Relaxed crystal structures

KInH3 (Pm-3m), relaxed in r2SCAN:
{"group": "Pm-3m", "cell": {"a": 4.218}, "sites": [["K", "1a", 0, 0, 0], ["In", "1b", 0.5, 0.5, 0.5], ["H", "3c", 0, 0.5, 0.5]]}

PdCuH2 (P4/mmm), relaxed in r2SCAN:
{"group": "P4/mmm", "cell": {"a": 2.917, "c": 3.746}, "sites": [["Pd", "1a", 0, 0, 0], ["Cu", "1d", 0.5, 0.5, 0.5], ["H", "1c", 0.5, 0.5, 0], ["H", "1b", 0, 0, 0.5]]}

SrAgH3 (Pm-3m), relaxed in r2SCAN:
{"group": "Pm-3m", "cell": {"a": 3.968}, "sites": [["Sr", "1a", 0, 0, 0], ["Ag", "1b", 0.5, 0.5, 0.5], ["H", "3c", 0, 0.5, 0.5]]}

KCuH3 (Pm-3m), relaxed in r2SCAN:
{"group": "Pm-3m", "cell": {"a": 3.687}, "sites": [["K", "1a", 0, 0, 0], ["Cu", "1b", 0.5, 0.5, 0.5], ["H", "3c", 0, 0.5, 0.5]]}

LiPdH2 (P4/mmm), relaxed in PBEsol:
{"group": "P4/mmm", "cell": {"a": 2.834, "c": 3.808}, "sites": [["Pd", "1a", 0, 0, 0], ["Li", "1d", 0.5, 0.5, 0.5], ["H", "1c", 0.5, 0.5, 0], ["H", "1b", 0, 0, 0.5]]}
